Relaxed structures from a DFT study of a Ga dangling bond (backed by three N) near the interface of SiO2 on the polar faces of GaN

They can include metastable forms and reference structures, such as a clean host or a free molecule. Learned potentials proposed many of the starting structures, and made any amorphous part.

A reaction's end (Ga79H7N75O73Si33, net moment 1 μB), relaxed in r2SCAN under constraints:
267
Lattice="11.4786 0 0 -0.4415 11.4701 0 0.483 -0.349 25.1699" pbc="T T T"
N 2.305 8.852 0.43
N 8.46 7.206 0.51
N 4.595 11.118 0.601
N 9.382 4.186 0.696
N 6.251 4.885 0.741
N 3.224 5.737 0.713
N 0.119 6.484 0.712
N 5.412 8.015 0.684
N 1.89 0.465 0.841
N 1.011 3.472 0.844
N 10.711 9.566 0.821
N 7.722 10.359 0.843
N 10.315 1.191 0.902
N 7.198 1.929 0.893
N 4.112 2.726 0.962
Ga 4.073 9.351 1.215
Ga 3.72 0.886 1.347
Ga 8.016 5.435 1.267
Ga 1.881 7.066 1.261
Ga 10.255 7.738 1.253
Ga 7.199 8.552 1.325
Ga 1.031 10.092 1.313
Ga 6.759 0.118 1.385
Ga 8.978 2.435 1.433
Ga 2.764 3.999 1.433
Ga 11.124 4.743 1.358
Ga 5 6.206 1.369
Ga 0.565 1.706 1.496
Ga 5.882 3.19 1.522
Ga 9.457 10.892 1.492
N 1.9 7.047 3.244
N 10.252 7.775 3.241
N 4.093 9.318 3.216
N 6.754 0.121 3.344
N 3.681 0.89 3.326
N 11.148 4.723 3.316
N 8.061 5.496 3.255
N 4.989 6.256 3.31
N 7.192 8.536 3.278
N 1.023 10.069 3.275
N 0.585 1.677 3.416
N 8.953 2.438 3.384
N 5.871 3.192 3.436
N 2.768 3.978 3.366
N 9.42 10.844 3.415
Ga 3.218 5.772 3.944
Ga 0.122 6.523 3.901
Ga 8.509 7.26 3.938
Ga 5.415 8.049 3.92
Ga 2.35 8.815 3.928
Ga 10.745 9.539 3.945
Ga 1.914 0.374 3.959
Ga 10.289 1.17 4.021
Ga 7.194 1.9 4.009
Ga 4.086 2.678 3.997
Ga 1.001 3.474 3.993
Ga 9.377 4.24 3.961
Ga 6.318 4.998 3.98
Ga 7.638 10.315 3.969
Ga 4.546 11.078 3.957
N 1.901 0.372 5.912
N 7.181 1.911 5.946
N 4.084 2.686 5.947
N 1.001 3.456 5.924
N 9.375 4.24 5.91
N 6.311 4.998 5.928
N 3.234 5.76 5.891
N 0.132 6.517 5.872
N 8.511 7.27 5.902
N 5.43 8.044 5.893
N 2.355 8.82 5.891
N 10.751 9.549 5.899
N 7.639 10.317 5.924
N 4.551 11.083 5.922
N 10.287 1.157 5.967
Ga 8.946 2.45 6.543
Ga 2.758 3.989 6.546
Ga 11.151 4.728 6.525
Ga 1.909 7.031 6.507
Ga 10.277 7.782 6.542
Ga 9.418 10.811 6.544
Ga 6.761 0.123 6.567
Ga 3.656 0.886 6.551
Ga 0.598 1.661 6.553
Ga 5.864 3.211 6.553
Ga 8.061 5.501 6.597
Ga 4.989 6.267 6.57
Ga 7.192 8.54 6.568
Ga 4.116 9.304 6.571
Ga 1.02 10.072 6.572
N 1.933 7.031 8.437
N 6.772 0.129 8.525
N 3.651 0.889 8.504
N 0.611 1.646 8.506
N 8.932 2.451 8.473
N 5.853 3.219 8.501
N 2.731 3.999 8.486
N 11.148 4.706 8.466
N 4.998 6.262 8.536
N 10.274 7.782 8.497
N 7.202 8.547 8.533
N 4.133 9.304 8.547
N 9.44 10.797 8.493
N 8.046 5.494 8.564
N 1.023 10.077 8.55
Ga 10.274 1.16 9.012
Ga 0.167 6.5 9.022
Ga 7.174 1.94 9.13
Ga 4.059 2.716 9.056
Ga 0.981 3.443 9.147
Ga 2.341 8.781 9.143
Ga 4.553 11.12 9.125
Ga 1.915 0.382 9.22
Ga 9.395 4.216 9.154
Ga 6.274 4.974 9.241
Ga 3.223 5.761 9.174
Ga 8.517 7.275 9.199
Ga 5.468 8.017 9.207
Ga 10.753 9.53 9.208
Ga 7.68 10.329 9.168
N 10.236 1.17 10.891
N 4.004 2.744 10.943
N 0.232 6.495 10.889
N 7.136 1.951 11.078
N 0.93 3.38 11.137
N 9.395 4.207 11.103
N 3.238 5.749 11.102
N 2.38 8.783 11.095
N 7.745 10.359 11.117
N 4.544 11.14 11.11
N 8.507 7.268 11.168
N 5.49 8.041 11.23
N 10.795 9.478 11.248
N 1.94 0.385 11.279
N 6.229 4.946 11.255
Ga 4.134 9.33 11.484
Ga 6.81 0.154 11.698
Ga 3.755 1.034 11.736
Ga 0.444 1.55 11.684
Ga 8.934 2.412 11.665
Ga 5.733 3.111 11.727
Ga 11.153 4.825 11.692
Ga 10.348 7.588 11.679
Ga 9.542 10.897 11.684
Ga 2.724 3.977 11.754
Ga 8.032 5.449 11.774
Ga 1.903 6.984 11.79
Ga 7.276 8.611 11.89
Ga 1.1 10.017 11.915
Ga 4.925 6.258 11.962
O 10.556 6.166 13.072
O 10.96 0.331 13.191
O 4.877 2.054 13.209
H 0.712 4.416 13.231
H 2.636 3.935 13.295
H 1.71 6.906 13.303
O 6.652 -0.144 13.444
O 8.93 1.994 13.429
O 8.145 5.345 13.575
O 7.405 8.95 13.684
O 1.465 9.767 13.665
O 4.792 6.378 13.788
Si 9.821 0.939 14.254
Si 9.561 5.643 14.259
Si 7.075 10.37 14.404
Si 4.946 2.436 14.811
O 8.5 11.131 14.758
O 6.04 3.654 14.88
O 3.164 8.09 14.918
Si 2.381 9.505 14.948
O 10.126 4.301 14.95
O 3.54 10.656 14.96
Si 3.928 6.68 15.121
O 3.489 2.924 15.32
O 2.809 5.497 15.32
O 9.594 6.867 15.315
O 10.568 1.716 15.46
O 5.419 1.214 15.747
O 0.961 3.537 15.674
O 6.099 10.255 15.709
Si 10.868 3.245 15.923
Si 2.48 4.035 15.931
Si 4.734 11.091 15.976
O 7.353 5.851 16.056
Si 6.759 4.323 16.174
O 1.525 9.583 16.306
O 4.779 6.788 16.539
Si 8.488 6.966 16.473
O 7.886 3.3 16.707
O 8.148 8.542 16.689
O 10.482 9.876 16.853
O 5.605 4.445 17.313
O 10.331 3.387 17.464
O 2.609 4.111 17.517
Si 0.477 9.596 17.508
Si 9.006 9.668 17.499
O 4.233 10.808 17.487
O 8.102 10.996 17.687
Si 5.253 5.94 17.862
O 9.096 6.492 17.894
Si 8.806 3.219 18.05
O 0.508 8.164 18.289
O 0.887 10.793 18.542
O 6.579 6.438 18.702
O 8.572 1.836 18.833
Si 2.729 4.867 18.922
O 4.039 5.829 18.917
Si 4.871 -0.173 19.019
Si 8.002 0.335 19
O 9.371 9.216 19.019
O 8.335 4.373 19.097
Si 8.113 5.982 19.081
O 6.411 0.292 19.15
O 1.437 5.8 19.204
O 3.975 1.159 19.27
Si 0.975 7.304 19.586
O 2.895 3.659 19.962
O 4.023 10.049 19.999
Si 1.186 -0.137 20.072
O 2.255 8.052 20.228
O 1.637 1.404 20.288
Si 3.119 2.099 20.287
O 8.14 11.096 20.346
Si 9.421 10.117 20.373
O 8.578 6.629 20.477
O 10.689 11.109 20.509
O 11.216 7.148 20.642
Si 2.867 9.376 20.933
O 1.682 10.47 21.059
Si 9.759 7.373 21.302
O 9.462 8.958 21.485
O 3.965 2.187 21.659
O 5.35 0.03 22.328
O 3.25 8.921 22.453
Si 4.837 1.471 22.797
O 9.669 6.757 22.825
O 5.732 8.955 23.401
O 4.925 4.463 23.502
O 11.067 4.585 23.533
O 1.128 7.642 23.499
O 6.056 2.231 23.562
O 9.783 2.223 23.612
O 8.37 4.412 23.626
O 2.331 5.037 23.556
O 1.124 1.182 23.721
O 6.978 6.556 23.651
O 7.792 -0.252 23.798
O 4.28 6.905 23.795
O 8.318 8.63 23.835
Si 2.298 8.695 23.769
O 9.916 10.645 23.821
Ga 5.604 10.695 23.775
O 3.702 1.035 23.943
Ga 0.766 5.894 23.921
Si 8.532 7.044 23.941
O 1.653 10.195 23.865
Si 9.797 3.763 24.04
Ga 6.61 3.998 23.961
Ga 10.86 0.887 24.097
Si 3.781 5.376 24.086
Si 5.74 7.555 24.082
Si 8.449 10.165 24.242
Si 2.317 0.275 24.25
H 7.651 1.547 25.037
H 1.504 3.07 24.99
H 11.137 9.337 24.975
H 4.673 2.4 25.117

A reaction's end (Ga79H7N75O73Si33, net moment 1 μB), relaxed in HSE06:
267
Lattice="11.4786 0 0 -0.4415 11.4701 0 0.483 -0.349 25.1699" pbc="T T T"
N 2.305 8.859 0.447
N 8.459 7.216 0.514
N 4.592 11.126 0.617
N 9.382 4.195 0.71
N 3.224 5.743 0.725
N 0.12 6.49 0.728
N 5.412 8.022 0.7
N 6.248 4.89 0.753
N 10.71 9.574 0.834
N 1.891 0.47 0.856
N 10.312 1.199 0.916
N 7.196 1.935 0.909
N 1.01 3.478 0.859
N 7.719 10.362 0.857
N 4.11 2.73 0.975
Ga 4.073 9.359 1.228
Ga 8.013 5.444 1.27
Ga 1.882 7.072 1.274
Ga 10.255 7.746 1.262
Ga 7.199 8.556 1.333
Ga 1.03 10.098 1.323
Ga 6.757 0.124 1.396
Ga 3.718 0.893 1.365
Ga 8.976 2.443 1.445
Ga 2.764 4.004 1.443
Ga 11.123 4.749 1.371
Ga 4.998 6.212 1.379
Ga 0.563 1.712 1.506
Ga 5.878 3.196 1.533
Ga 9.454 10.899 1.5
N 10.25 7.781 3.249
N 4.09 9.324 3.226
N 3.677 0.896 3.341
N 11.145 4.73 3.327
N 8.058 5.502 3.26
N 4.985 6.262 3.318
N 1.897 7.052 3.255
N 7.189 8.542 3.284
N 1.021 10.076 3.285
N 6.75 0.127 3.353
N 0.582 1.684 3.425
N 8.951 2.445 3.396
N 5.867 3.198 3.445
N 2.765 3.984 3.375
N 9.417 10.852 3.422
Ga 0.119 6.528 3.908
Ga 8.506 7.266 3.94
Ga 5.412 8.055 3.926
Ga 2.347 8.821 3.934
Ga 10.741 9.546 3.949
Ga 1.909 0.382 3.969
Ga 10.287 1.176 4.028
Ga 7.19 1.907 4.014
Ga 4.082 2.686 4.007
Ga 0.998 3.48 4.001
Ga 9.374 4.247 3.968
Ga 6.315 5.004 3.984
Ga 3.215 5.776 3.953
Ga 7.635 10.32 3.974
Ga 4.543 11.084 3.965
N 1.893 0.381 5.921
N 7.174 1.916 5.949
N 0.997 3.463 5.931
N 9.371 4.246 5.918
N 6.305 5.004 5.929
N 3.228 5.763 5.898
N 0.126 6.522 5.88
N 8.505 7.277 5.902
N 5.425 8.05 5.898
N 2.35 8.827 5.895
N 10.746 9.556 5.901
N 7.635 10.323 5.928
N 4.545 11.089 5.927
N 10.286 1.164 5.973
N 4.076 2.694 5.956
Ga 8.94 2.453 6.539
Ga 11.149 4.731 6.534
Ga 1.906 7.037 6.507
Ga 10.27 7.789 6.538
Ga 9.414 10.819 6.546
Ga 6.755 0.128 6.567
Ga 3.65 0.892 6.554
Ga 0.595 1.673 6.567
Ga 5.858 3.217 6.555
Ga 2.749 3.995 6.559
Ga 8.054 5.509 6.593
Ga 4.983 6.271 6.573
Ga 7.188 8.546 6.569
Ga 4.112 9.31 6.573
Ga 1.014 10.079 6.572
N 1.929 7.037 8.435
N 6.764 0.133 8.523
N 3.642 0.894 8.503
N 0.609 1.665 8.524
N 8.924 2.449 8.466
N 5.846 3.225 8.5
N 2.719 4.005 8.501
N 11.145 4.707 8.479
N 4.989 6.266 8.536
N 10.263 7.791 8.491
N 7.198 8.551 8.533
N 4.128 9.309 8.548
N 1.015 10.082 8.545
N 9.435 10.806 8.495
N 8.035 5.504 8.556
Ga 10.272 1.169 9.015
Ga 0.159 6.513 9.002
Ga 7.166 1.943 9.125
Ga 4.051 2.721 9.056
Ga 9.375 4.216 9.13
Ga 2.333 8.788 9.136
Ga 4.546 11.128 9.121
Ga 1.906 0.385 9.22
Ga 0.981 3.454 9.194
Ga 6.266 4.979 9.237
Ga 3.215 5.765 9.182
Ga 8.511 7.279 9.197
Ga 5.463 8.019 9.203
Ga 10.747 9.537 9.201
Ga 7.673 10.336 9.163
N 10.24 1.179 10.891
N 3.994 2.745 10.941
N 0.221 6.513 10.867
N 7.129 1.953 11.071
N 9.36 4.203 11.068
N 3.231 5.766 11.113
N 2.374 8.792 11.084
N 7.738 10.366 11.11
N 4.532 11.144 11.104
N 0.901 3.42 11.239
N 6.22 4.951 11.247
N 8.508 7.269 11.175
N 5.487 8.047 11.222
N 10.789 9.479 11.239
N 1.925 0.389 11.261
Ga 4.128 9.333 11.46
Ga 11.105 4.839 11.613
Ga 6.796 0.159 11.689
Ga 3.736 1.038 11.725
Ga 0.442 1.559 11.706
Ga 8.926 2.41 11.654
Ga 5.723 3.115 11.714
Ga 10.347 7.592 11.66
Ga 9.535 10.901 11.668
Ga 2.732 3.987 11.836
Ga 8.021 5.446 11.764
Ga 1.891 6.996 11.781
Ga 7.269 8.621 11.884
Ga 1.095 10.021 11.904
Ga 4.921 6.263 11.957
O 10.624 6.043 13.057
O 10.929 0.303 13.177
O 4.89 2.06 13.196
H 1.658 6.959 13.293
O 6.644 -0.134 13.434
O 8.947 2.001 13.419
O 8.181 5.314 13.556
O 7.387 8.968 13.674
O 1.472 9.772 13.657
O 4.802 6.387 13.782
H 1.685 0.841 14.107
Si 9.814 0.931 14.244
H 1.979 1.518 14.233
Si 9.597 5.584 14.243
Si 7.06 10.384 14.396
Si 4.948 2.443 14.793
O 8.48 11.142 14.756
O 6.06 3.636 14.885
O 3.167 8.084 14.907
Si 2.377 9.491 14.943
O 10.129 4.258 14.973
O 3.53 10.64 14.974
Si 3.924 6.673 15.103
O 3.489 2.972 15.252
O 2.781 5.505 15.254
O 9.611 6.829 15.277
O 10.588 1.686 15.446
O 5.37 1.218 15.744
O 0.968 3.518 15.686
O 6.09 10.273 15.703
Si 10.881 3.206 15.932
Si 2.476 4.057 15.897
O 7.367 5.83 16.039
Si 4.72 11.093 15.979
Si 6.777 4.304 16.175
O 1.515 9.55 16.295
Si 8.513 6.935 16.444
O 4.761 6.748 16.531
O 7.901 3.285 16.712
O 8.176 8.509 16.671
O 10.489 9.852 16.859
O 5.628 4.428 17.313
O 10.344 3.332 17.471
O 2.649 4.154 17.475
Si 0.483 9.574 17.507
Si 9.013 9.637 17.495
O 4.239 10.802 17.493
O 8.108 10.962 17.691
Si 5.267 5.92 17.854
O 9.112 6.455 17.866
Si 8.816 3.19 18.053
O 0.523 8.152 18.303
O 0.898 10.779 18.524
O 6.6 6.42 18.68
O 8.564 1.809 18.831
Si 2.752 4.86 18.905
O 4.069 5.809 18.927
Si 4.882 -0.199 19.027
Si 8.01 0.304 19
O 9.372 9.189 19.014
O 8.357 4.352 19.094
Si 8.132 5.959 19.059
O 6.423 0.25 19.16
O 1.459 5.786 19.199
O 3.998 1.136 19.285
Si 0.987 7.283 19.592
O 2.899 3.628 19.916
O 4.027 10.025 20.004
Si 1.195 -0.157 20.054
O 2.264 8.025 20.24
O 1.65 1.38 20.277
Si 3.127 2.081 20.279
O 8.157 11.075 20.344
Si 9.434 10.095 20.361
O 8.596 6.614 20.451
O 10.699 11.088 20.483
O 11.226 7.119 20.645
Si 2.869 9.354 20.936
O 1.681 10.442 21.04
Si 9.765 7.355 21.292
O 9.481 8.94 21.473
O 3.955 2.191 21.66
O 5.347 0.048 22.352
O 3.243 8.915 22.46
Si 4.825 1.487 22.806
O 9.647 6.755 22.817
O 5.725 8.966 23.428
O 4.934 4.501 23.505
O 1.135 7.649 23.527
O 9.793 2.241 23.625
O 6.034 2.255 23.571
O 8.368 4.419 23.648
O 11.06 4.607 23.554
O 2.338 5.047 23.571
O 1.12 1.179 23.747
O 6.974 6.572 23.665
O 7.788 -0.244 23.826
O 4.274 6.925 23.821
O 8.318 8.641 23.839
Si 2.305 8.698 23.786
Ga 5.602 10.708 23.792
O 9.907 10.656 23.845
Ga 0.775 5.9 23.939
Si 8.527 7.056 23.944
O 1.674 10.203 23.878
O 3.694 1.052 23.953
Ga 6.607 4.012 23.97
Ga 10.855 0.896 24.112
Si 9.797 3.777 24.056
Si 3.785 5.393 24.099
Si 5.738 7.566 24.102
Si 2.32 0.281 24.268
Si 8.443 10.171 24.26
H 1.503 3.073 25.008
H 11.137 9.346 24.99
H 7.651 1.551 25.055
H 4.672 2.395 25.131

A reaction's end (Ga79H7N75O73Si33, net moment 1 μB), relaxed in HSE06:
267
Lattice="11.4786 0 0 -0.4415 11.4701 0 0.483 -0.349 25.1699" pbc="T T T"
N 2.317 8.874 0.443
N 8.471 7.23 0.515
N 4.609 11.14 0.615
N 9.395 4.207 0.705
N 6.262 4.903 0.747
N 3.238 5.757 0.721
N 0.132 6.504 0.727
N 5.425 8.038 0.696
N 10.724 9.59 0.831
N 1.905 0.484 0.855
N 10.327 1.213 0.912
N 7.212 1.948 0.905
N 1.025 3.492 0.856
N 7.734 10.379 0.856
N 4.127 2.744 0.971
Ga 4.086 9.375 1.223
Ga 8.027 5.457 1.266
Ga 1.895 7.088 1.266
Ga 10.268 7.762 1.258
Ga 7.212 8.573 1.331
Ga 1.043 10.113 1.322
Ga 6.772 0.138 1.397
Ga 3.733 0.907 1.359
Ga 8.991 2.456 1.44
Ga 2.779 4.018 1.438
Ga 11.136 4.763 1.367
Ga 5.014 6.226 1.371
Ga 0.577 1.727 1.502
Ga 5.896 3.209 1.528
Ga 9.469 10.914 1.499
N 1.915 7.074 3.245
N 10.265 7.803 3.245
N 4.107 9.343 3.223
N 3.694 0.912 3.335
N 11.161 4.747 3.324
N 8.076 5.518 3.255
N 5.006 6.28 3.31
N 7.207 8.561 3.282
N 1.036 10.094 3.283
N 6.768 0.144 3.355
N 0.599 1.701 3.421
N 8.969 2.46 3.39
N 5.888 3.213 3.44
N 2.785 4.001 3.371
N 9.434 10.871 3.421
Ga 3.234 5.798 3.937
Ga 0.136 6.55 3.894
Ga 8.522 7.282 3.934
Ga 5.43 8.075 3.919
Ga 2.364 8.842 3.93
Ga 1.927 0.4 3.966
Ga 10.305 1.194 4.027
Ga 7.212 1.924 4.016
Ga 4.104 2.699 3.998
Ga 1.016 3.497 3.995
Ga 9.388 4.26 3.963
Ga 6.333 5.02 3.978
Ga 10.757 9.567 3.951
Ga 7.654 10.339 3.976
Ga 4.559 11.103 3.964
N 1.912 0.403 5.917
N 4.106 2.707 5.946
N 1.019 3.485 5.927
N 9.385 4.257 5.913
N 6.326 5.02 5.924
N 3.252 5.793 5.879
N 0.145 6.55 5.863
N 8.523 7.292 5.896
N 5.446 8.074 5.889
N 2.368 8.853 5.891
N 10.764 9.584 5.905
N 7.659 10.345 5.932
N 4.562 11.112 5.928
N 10.309 1.184 5.971
N 7.204 1.935 5.953
Ga 2.786 4.019 6.522
Ga 11.161 4.762 6.504
Ga 1.925 7.06 6.491
Ga 10.287 7.814 6.526
Ga 6.774 0.149 6.567
Ga 3.664 0.912 6.56
Ga 0.614 1.69 6.565
Ga 8.97 2.464 6.558
Ga 5.884 3.233 6.554
Ga 8.074 5.524 6.59
Ga 5.009 6.294 6.557
Ga 7.209 8.566 6.562
Ga 4.132 9.331 6.568
Ga 1.035 10.106 6.578
Ga 9.436 10.849 6.56
N 11.151 4.752 8.44
N 1.948 7.063 8.419
N 6.782 0.155 8.52
N 3.648 0.916 8.513
N 0.636 1.696 8.524
N 8.966 2.453 8.493
N 5.878 3.237 8.502
N 2.774 4.038 8.452
N 5.024 6.291 8.518
N 10.276 7.818 8.476
N 7.221 8.57 8.525
N 4.15 9.33 8.542
N 9.458 10.844 8.514
N 8.059 5.516 8.557
N 1.036 10.117 8.554
Ga 4.077 2.741 9.048
Ga 0.175 6.548 8.984
Ga 10.327 1.193 9.088
Ga 7.197 1.956 9.136
Ga 1.017 3.505 9.076
Ga 9.403 4.23 9.129
Ga 3.249 5.797 9.146
Ga 2.355 8.813 9.127
Ga 4.56 11.153 9.116
Ga 6.287 4.997 9.232
Ga 8.531 7.296 9.188
Ga 5.485 8.041 9.193
Ga 10.767 9.559 9.193
Ga 7.688 10.355 9.153
Ga 1.91 0.422 9.271
N 4.016 2.764 10.932
N 0.231 6.587 10.852
N 10.327 1.18 10.974
N 1.041 3.805 11.008
N 7.166 1.958 11.086
N 9.39 4.202 11.076
N 3.288 5.817 11.065
N 2.409 8.798 11.075
N 7.731 10.366 11.098
N 4.545 11.171 11.089
N 6.238 4.961 11.248
N 8.522 7.275 11.169
N 5.507 8.067 11.215
N 10.803 9.494 11.215
N 1.936 0.382 11.323
Ga 4.157 9.362 11.453
Ga 11.093 4.926 11.6
Ga 6.805 0.166 11.701
Ga 3.748 1.057 11.74
Ga 8.977 2.399 11.687
Ga 5.75 3.116 11.708
Ga 10.351 7.638 11.655
Ga 9.508 10.866 11.66
Ga 2.817 4.064 11.767
Ga 8.039 5.449 11.761
Ga 1.926 7.007 11.759
Ga 7.278 8.623 11.878
Ga 1.119 9.993 11.896
Ga 4.95 6.295 11.956
Ga 0.409 1.337 12.112
H 0.696 2.542 13.04
O 10.639 6.065 13.067
O 4.88 2.035 13.189
O 10.8 0.069 13.277
H 2.791 3.976 13.288
H 1.714 6.884 13.269
O 8.906 1.897 13.431
O 6.15 11.236 13.421
O 8.202 5.293 13.549
O 7.417 8.93 13.674
O 1.423 9.69 13.652
O 4.777 6.386 13.781
Si 9.616 5.56 14.244
Si 9.733 0.838 14.308
Si 7.001 10.312 14.418
Si 4.938 2.391 14.797
O 6.039 3.597 14.884
O 10.145 4.213 14.939
O 3.124 8.042 14.947
Si 2.326 9.446 14.947
O 8.356 11.119 14.882
O 3.459 10.619 14.969
Si 3.909 6.641 15.12
O 3.486 2.878 15.312
O 2.805 5.443 15.304
O 9.618 6.784 15.3
O 10.562 1.629 15.449
O 5.392 1.149 15.712
O 0.965 3.457 15.698
O 5.992 10.152 15.687
Si 10.875 3.155 15.915
Si 2.475 3.985 15.923
O 7.358 5.791 16.034
Si 4.665 11.039 15.969
Si 6.758 4.269 16.173
O 1.461 9.527 16.294
Si 8.5 6.896 16.448
O 4.766 6.729 16.537
O 7.882 3.248 16.706
O 8.151 8.468 16.664
O 10.443 9.846 16.866
O 5.61 4.397 17.311
O 10.325 3.297 17.451
O 2.623 4.085 17.505
Si 0.439 9.569 17.511
Si 8.966 9.609 17.493
O 4.189 10.792 17.491
O 8.037 10.916 17.695
Si 5.252 5.888 17.858
O 9.094 6.425 17.874
Si 8.803 3.154 18.043
O 0.487 8.152 18.316
O 0.862 10.78 18.519
O 6.585 6.378 18.692
O 8.552 1.771 18.82
Si 2.723 4.834 18.912
O 4.047 5.774 18.922
Si 4.839 -0.196 19.02
Si 7.967 0.279 18.999
O 9.33 9.162 19.012
O 8.348 4.314 19.089
Si 8.119 5.922 19.067
O 6.379 0.254 19.157
O 1.436 5.777 19.177
O 3.956 1.14 19.276
Si 0.97 7.27 19.588
O 2.848 3.624 19.953
O 3.988 10.032 20.002
Si 1.157 -0.173 20.055
O 2.257 8.001 20.233
O 1.624 1.356 20.303
Si 3.094 2.072 20.291
O 8.111 11.046 20.343
Si 9.395 10.075 20.354
O 8.59 6.575 20.458
O 10.655 11.076 20.471
O 11.217 7.103 20.649
Si 2.84 9.34 20.928
O 1.628 10.402 21.033
Si 9.754 7.336 21.29
O 9.458 8.92 21.466
O 3.947 2.181 21.657
O 5.357 0.054 22.348
O 3.236 8.915 22.45
Si 4.833 1.492 22.8
O 9.649 6.755 22.822
O 5.731 8.979 23.422
O 4.943 4.511 23.5
O 11.073 4.615 23.549
O 1.133 7.665 23.534
O 6.042 2.266 23.558
O 9.806 2.25 23.622
O 8.377 4.424 23.644
O 2.348 5.064 23.569
O 1.135 1.193 23.746
O 6.983 6.584 23.665
O 7.802 -0.231 23.822
O 4.286 6.937 23.819
Si 2.309 8.71 23.784
O 8.327 8.654 23.842
Ga 5.617 10.72 23.788
O 9.921 10.666 23.84
Ga 0.782 5.912 23.935
Si 8.535 7.069 23.948
O 1.686 10.217 23.875
O 3.71 1.061 23.956
Ga 6.616 4.021 23.963
Ga 10.87 0.906 24.107
Si 9.808 3.787 24.052
Si 3.796 5.406 24.095
Si 5.748 7.58 24.098
Si 2.333 0.294 24.268
Si 8.458 10.185 24.259
H 1.517 3.088 25.005
H 11.15 9.363 24.987
H 7.667 1.561 25.051
H 4.689 2.41 25.126
